Relaxed structures: ZnGaAsS

In ZnGaAsS, one Ga atom in 13 was replaced by Ge, In or Sn. All runs used one cell of 52 atoms, in which the atoms and the lattice relaxed.

Ge substituting for Ga in ZnGaAsS (R3m), 1 in 13, relaxed in r2SCAN:
{"group": "R3", "cell": {"a": 14.14, "c": 19.273}, "sites": [["As", "3a", 0, 0, 0.9726], ["As", "9b", 0.026, 0.4356, 0.6393], ["As", "9b", 0.052, 0.8708, 0.3041], ["As", "9b", 0.1013, 0.7429, 0.6394], ["As", "9b", 0.1801, 0.0517, 0.6406], ["Ga", "9b", 0.0257, 0.435, 0.0166], ["Ga", "9b", 0.0515, 0.8718, 0.6829], ["Ga", "9b", 0.1034, 0.7447, 0.0157], ["Ga", "9b", 0.1797, 0.0522, 0.0151], ["Ge", "3a", 0, 0, 0.3493], ["S", "3a", 0, 0, 0.4759], ["S", "9b", 0.0264, 0.4365, 0.1387], ["S", "9b", 0.0514, 0.8717, 0.8051], ["S", "9b", 0.1031, 0.7437, 0.1378], ["S", "9b", 0.1798, 0.0516, 0.1375], ["Zn", "3a", 0, 0, 0.8464], ["Zn", "9b", 0.0258, 0.4358, 0.513], ["Zn", "9b", 0.0514, 0.8724, 0.1774], ["Zn", "9b", 0.1021, 0.7432, 0.5131], ["Zn", "9b", 0.1806, 0.0517, 0.5148]]}

Ge substituting for Ga in ZnGaAsS (R3m), 1 in 13, relaxed in PBEsol:
{"group": "R3", "cell": {"a": 14.086, "c": 19.194}, "sites": [["As", "3a", 0, 0, 0.2586], ["As", "9b", 0.0251, 0.5907, 0.9251], ["As", "9b", 0.0518, 0.1799, 0.591], ["As", "9b", 0.1022, 0.3596, 0.9252], ["As", "9b", 0.1813, 0.1294, 0.9266], ["Ga", "9b", 0.0251, 0.588, 0.5477], ["Ga", "9b", 0.0525, 0.1797, 0.2153], ["Ga", "9b", 0.1014, 0.3587, 0.5472], ["Ga", "9b", 0.1797, 0.1281, 0.5477], ["Ge", "3a", 0, 0, 0.882], ["S", "3a", 0, 0, 0.7565], ["S", "9b", 0.0255, 0.5893, 0.4253], ["S", "9b", 0.0516, 0.1799, 0.0926], ["S", "9b", 0.1031, 0.3593, 0.4249], ["S", "9b", 0.1796, 0.1281, 0.4253], ["Zn", "3a", 0, 0, 0.3848], ["Zn", "9b", 0.0259, 0.5905, 0.0513], ["Zn", "9b", 0.0516, 0.1808, 0.7169], ["Zn", "9b", 0.1026, 0.3593, 0.0515], ["Zn", "9b", 0.1784, 0.1272, 0.0534]]}

In substituting for Ga in ZnGaAsS (R3m), 1 in 13, relaxed in r2SCAN:
{"group": "R3", "cell": {"a": 14.191, "c": 19.21}, "sites": [["As", "3a", 0, 0, 0.7424], ["As", "9b", 0.0248, 0.4367, 0.4089], ["As", "9b", 0.0554, 0.8648, 0.0725], ["As", "9b", 0.105, 0.7459, 0.4091], ["As", "9b", 0.1787, 0.0498, 0.4105], ["Ga", "9b", 0.0237, 0.4333, 0.7855], ["Ga", "9b", 0.05, 0.8708, 0.4522], ["Ga", "9b", 0.0996, 0.7428, 0.7841], ["Ga", "9b", 0.179, 0.0495, 0.7845], ["In", "3a", 0, 0, 0.1168], ["S", "3a", 0, 0, 0.248], ["S", "9b", 0.0261, 0.4352, 0.9078], ["S", "9b", 0.0509, 0.8714, 0.5746], ["S", "9b", 0.1027, 0.7419, 0.9063], ["S", "9b", 0.1792, 0.0512, 0.9071], ["Zn", "3a", 0, 0, 0.6157], ["Zn", "9b", 0.0252, 0.436, 0.2822], ["Zn", "9b", 0.0521, 0.8704, 0.9466], ["Zn", "9b", 0.1033, 0.7445, 0.2823], ["Zn", "9b", 0.1806, 0.052, 0.284]]}

In substituting for Ga in ZnGaAsS (R3m), 1 in 13, relaxed in PBEsol:
{"group": "R3", "cell": {"a": 14.137, "c": 19.131}, "sites": [["As", "3a", 0, 0, 0.742], ["As", "9b", 0.0247, 0.4367, 0.4086], ["As", "9b", 0.0554, 0.8649, 0.0721], ["As", "9b", 0.105, 0.7459, 0.4087], ["As", "9b", 0.1787, 0.0497, 0.4101], ["Ga", "9b", 0.0237, 0.4332, 0.7859], ["Ga", "9b", 0.0499, 0.8707, 0.4524], ["Ga", "9b", 0.0997, 0.7427, 0.7844], ["Ga", "9b", 0.179, 0.0495, 0.7848], ["In", "3a", 0, 0, 0.1171], ["S", "3a", 0, 0, 0.2484], ["S", "9b", 0.0261, 0.4353, 0.9084], ["S", "9b", 0.051, 0.8714, 0.5751], ["S", "9b", 0.1027, 0.742, 0.9069], ["S", "9b", 0.1793, 0.0512, 0.9075], ["Zn", "3a", 0, 0, 0.6153], ["Zn", "9b", 0.0252, 0.436, 0.2818], ["Zn", "9b", 0.052, 0.8706, 0.9462], ["Zn", "9b", 0.1032, 0.7444, 0.2819], ["Zn", "9b", 0.1807, 0.052, 0.2836]]}

Sn substituting for Ga in ZnGaAsS (R3m), 1 in 13, relaxed in r2SCAN:
{"group": "R3", "cell": {"a": 14.189, "c": 19.325}, "sites": [["As", "3a", 0, 0, 0.2582], ["As", "9b", 0.0253, 0.5882, 0.9247], ["As", "9b", 0.0504, 0.1791, 0.5892], ["As", "9b", 0.103, 0.3585, 0.9249], ["As", "9b", 0.1917, 0.136, 0.9291], ["Ga", "9b", 0.0229, 0.589, 0.5489], ["Ga", "9b", 0.0505, 0.1792, 0.2159], ["Ga", "9b", 0.099, 0.3568, 0.5469], ["Ga", "9b", 0.1795, 0.129, 0.5474], ["S", "3a", 0, 0, 0.749], ["S", "9b", 0.0271, 0.5909, 0.427], ["S", "9b", 0.0514, 0.1796, 0.0935], ["S", "9b", 0.1024, 0.3598, 0.4251], ["S", "9b", 0.1797, 0.1286, 0.4253], ["Sn", "3a", 0, 0, 0.8818], ["Zn", "3a", 0, 0, 0.3843], ["Zn", "9b", 0.0256, 0.5895, 0.0508], ["Zn", "9b", 0.0525, 0.1826, 0.7146], ["Zn", "9b", 0.1028, 0.3588, 0.0511], ["Zn", "9b", 0.1804, 0.1286, 0.0551]]}

Sn substituting for Ga in ZnGaAsS (R3m), 1 in 13, relaxed in PBEsol:
{"group": "R3", "cell": {"a": 14.133, "c": 19.244}, "sites": [["As", "3a", 0, 0, 0.2586], ["As", "9b", 0.0253, 0.5883, 0.9251], ["As", "9b", 0.0504, 0.179, 0.59], ["As", "9b", 0.103, 0.3586, 0.9254], ["As", "9b", 0.1922, 0.1364, 0.9292], ["Ga", "9b", 0.0225, 0.5885, 0.5482], ["Ga", "9b", 0.0506, 0.1791, 0.2156], ["Ga", "9b", 0.0986, 0.3565, 0.5465], ["Ga", "9b", 0.1795, 0.129, 0.5472], ["S", "3a", 0, 0, 0.7503], ["S", "9b", 0.0268, 0.5907, 0.4261], ["S", "9b", 0.0514, 0.1796, 0.0928], ["S", "9b", 0.1024, 0.3595, 0.4245], ["S", "9b", 0.1796, 0.1284, 0.4249], ["Sn", "3a", 0, 0, 0.8827], ["Zn", "3a", 0, 0, 0.3846], ["Zn", "9b", 0.0259, 0.5898, 0.0511], ["Zn", "9b", 0.0524, 0.1826, 0.7154], ["Zn", "9b", 0.1029, 0.3589, 0.0515], ["Zn", "9b", 0.1799, 0.1283, 0.0552]]}
